Relaxed surfaces of AlZnAsSe (Pmn21)

Miller indices refer to the conventional cell with roughly a = 4.0 Å, b = 8.0 Å, c = 5.7 Å. A slab's termination, or an adsorbate's site, needn't be the most stable one. Unless it was free, the lattice is the bulk crystal's, which may come from another functional.

A (010) slab (2 Al, 2 As, 2 Se and 2 Zn atoms), relaxed in r2SCAN:
8
Lattice="4.0092 0 0 0 5.6763 0 0 0 19.9691" pbc="T T F"
Se 0 1.377 6.851
Zn 2.005 2.586 7.507
Al 0 0.136 8.929
As 2.005 4.415 9.029
As 0 1.577 10.94
Al 2.005 2.974 11.041
Zn 0 5.424 12.463
Se 2.005 4.216 13.118

A (010) slab with O added as an adsorbate (4 Al, 4 As, 1 O, 4 Se and 4 Zn atoms), relaxed in r2SCAN with the first 8 atoms held:
17
Lattice="4.0092 5.6763 0 -4.0092 5.6763 0 0 0 19.9691" pbc="T T F"
Se 0 1.377 5.601
Se 0 7.054 5.601
Zn -2.005 8.262 6.257
Zn 2.005 8.262 6.257
Al 0 0.136 7.679
Al 0 5.812 7.679
As -2.005 4.415 7.779
As 2.005 4.415 7.779
As -0.009 7.404 9.572
As -0.026 1.508 9.73
Al -1.969 3.001 9.786
Al 1.931 2.984 9.789
O 0.117 6.75 11.204
Zn -0.039 11.019 11.275
Zn -0.007 4.99 11.688
Se 2.108 3.932 11.984
Se -2.135 3.981 11.966

A (010) slab with O added as an adsorbate (4 Al, 4 As, 1 O, 4 Se and 4 Zn atoms), relaxed in r2SCAN with the first 8 atoms held:
17
Lattice="4.0092 5.6763 0 -4.0092 5.6763 0 0 0 19.9691" pbc="T T F"
Se 0 1.377 5.601
Se 0 7.054 5.601
Zn -2.005 8.262 6.257
Zn 2.005 8.262 6.257
Al 0 0.136 7.679
Al 0 5.812 7.679
As -2.005 4.415 7.779
As 2.005 4.415 7.779
As -0.176 7.369 9.709
As -0.559 1.079 9.797
O 0.093 2.858 9.898
Al -1.897 3.078 9.861
Al 1.846 3.17 9.907
Zn -0.037 5.57 11.28
Zn 0.016 10.866 11.517
Se -1.931 4.174 12.031
Se 1.898 4.25 12.077

A (010) slab with O added as an adsorbate (4 Al, 4 As, 1 O, 4 Se and 4 Zn atoms), relaxed in r2SCAN with the first 8 atoms held:
17
Lattice="4.0092 5.6763 0 -4.0092 5.6763 0 0 0 19.9691" pbc="T T F"
Se 0 1.377 5.601
Se 0 7.054 5.601
Zn -2.005 8.262 6.257
Zn 2.005 8.262 6.257
Al 0 0.136 7.679
Al 0 5.812 7.679
As -2.005 4.415 7.779
As 2.005 4.415 7.779
As 0.018 1.597 9.643
As -0.019 7.281 9.644
Al -2.001 2.947 9.789
Al 2 3.023 9.797
Zn 0.058 5.677 11.382
Zn 3.936 5.664 11.375
O -1.956 3.446 11.458
Se 1.994 4.274 11.892
Se -2.011 4.914 12.501

A (010) slab with S added as an adsorbate (4 Al, 4 As, 1 S, 4 Se and 4 Zn atoms), relaxed in r2SCAN with the first 8 atoms held:
17
Lattice="4.0092 5.6763 0 -4.0092 5.6763 0 0 0 19.9691" pbc="T T F"
Se 0 1.377 5.601
Se 0 7.054 5.601
Zn -2.005 8.262 6.257
Zn 2.005 8.262 6.257
Al 0 0.136 7.679
Al 0 5.812 7.679
As -2.005 4.415 7.779
As 2.005 4.415 7.779
As -0.046 1.595 9.656
Al 2.015 2.912 9.713
As 0.026 7.213 9.704
Al -2.037 3.035 9.831
Zn -0.048 5.488 11.38
Zn 0.038 0.066 11.472
S 1.396 3.572 11.811
Se -2.121 4.275 11.921
Se 2.095 5.46 12.89

A (010) slab with S added as an adsorbate (4 Al, 4 As, 1 S, 4 Se and 4 Zn atoms), relaxed in r2SCAN with the first 8 atoms held:
17
Lattice="4.0092 5.6763 0 -4.0092 5.6763 0 0 0 19.9691" pbc="T T F"
Se 0 1.377 5.601
Se 0 7.054 5.601
Zn -2.005 8.262 6.257
Zn 2.005 8.262 6.257
Al 0 0.136 7.679
Al 0 5.812 7.679
As -2.005 4.415 7.779
As 2.005 4.415 7.779
As -0.06 1.575 9.667
Al 1.983 2.925 9.693
As 0.004 7.201 9.73
Al -2.048 3.026 9.835
Zn -0.047 5.356 11.288
Zn -3.06 6.37 11.644
Se 2.006 4.135 11.822
Se -2.035 4.209 11.955
S 1.614 2.324 13.09

A (010) slab with S added as an adsorbate (4 Al, 4 As, 1 S, 4 Se and 4 Zn atoms), relaxed in r2SCAN with the first 8 atoms held:
17
Lattice="4.0092 5.6763 0 -4.0092 5.6763 0 0 0 19.9691" pbc="T T F"
Se 0 1.377 5.601
Se 0 7.054 5.601
Zn -2.005 8.262 6.257
Zn 2.005 8.262 6.257
Al 0 0.136 7.679
Al 0 5.812 7.679
As -2.005 4.415 7.779
As 2.005 4.415 7.779
As -0.051 1.592 9.663
Al 2.017 2.893 9.693
As 0.041 7.22 9.691
Al -2.03 3.055 9.838
Zn -0.015 5.547 11.42
Zn -0.023 0.056 11.487
Se -2.121 4.32 11.917
Se 1.469 3.499 11.977
S 2.074 5.55 12.765

A (010) slab with S added as an adsorbate (4 Al, 4 As, 1 S, 4 Se and 4 Zn atoms), relaxed in r2SCAN with the first 8 atoms held:
17
Lattice="4.0092 5.6763 0 -4.0092 5.6763 0 0 0 19.9691" pbc="T T F"
Se 0 1.377 5.601
Se 0 7.054 5.601
Zn -2.005 8.262 6.257
Zn 2.005 8.262 6.257
Al 0 0.136 7.679
Al 0 5.812 7.679
As -2.005 4.415 7.779
As 2.005 4.415 7.779
As 0.035 7.44 9.532
As 0.093 1.549 9.696
Al -1.887 2.967 9.786
Al 2.013 3.051 9.827
Zn 0.171 11.104 11.264
S -0.587 7.044 11.642
Zn -0.099 4.93 11.769
Se 2.123 4.251 11.897
Se -2.17 3.795 12.004

A (010) slab (4 Al, 4 As, 4 Se and 4 Zn atoms), relaxed in r2SCAN with the first 8 atoms held:
16
Lattice="4.0092 5.6763 0 -4.0092 5.6763 0 0 0 19.9691" pbc="T T F"
Se 0 1.377 5.601
Se 0 7.054 5.601
Zn -2.005 8.262 6.257
Zn 2.005 8.262 6.257
Al 0 0.136 7.679
Al 0 5.812 7.679
As -2.005 4.415 7.779
As 2.005 4.415 7.779
As -0.001 1.574 9.689
As 0.002 7.252 9.689
Al -2.003 2.974 9.794
Al 2.004 2.971 9.794
Zn 0 5.42 11.209
Zn 0 11.094 11.211
Se -2.003 4.216 11.872
Se 2.003 4.212 11.874
